Relaxed crystal structures

BiIrS3 (R-3), relaxed in r2SCAN+rVV10:
{"group": "R-3", "cell": {"a": 6.3, "c": 19.07}, "sites": [["Ir", "6c", 0, 0, 0.3345], ["Bi", "6c", 0, 0, 0.1217], ["S", "18f", 0.3908, 0.0037, 0.0702]]}

BiAu3S3 (R3c), relaxed in r2SCAN+rVV10:
{"group": "R3c", "cell": {"a": 10.876, "c": 9.206}, "sites": [["Bi", "6a", 0, 0, 0], ["Au", "18b", 0.2199, 0.2753, 0.166], ["S", "18b", 0.2303, 0.1202, 0.3319]]}

BiHgAuS3 (Cc), relaxed in r2SCAN+rVV10:
{"group": "Cc", "cell": {"a": 8.849, "b": 11.104, "c": 8.647, "beta": 134.14}, "sites": [["Bi", "4a", 0, 1.028, 0], ["Au", "4a", 0.5554, 0.0803, 0.8717], ["Hg", "4a", 0.0541, 0.7057, 0.24], ["S", "4a", 0.8071, 0.1566, 0.2211], ["S", "4a", 0.7959, 0.8113, 0.2043], ["S", "4a", 0.3057, 1.0057, 0.5255]]}
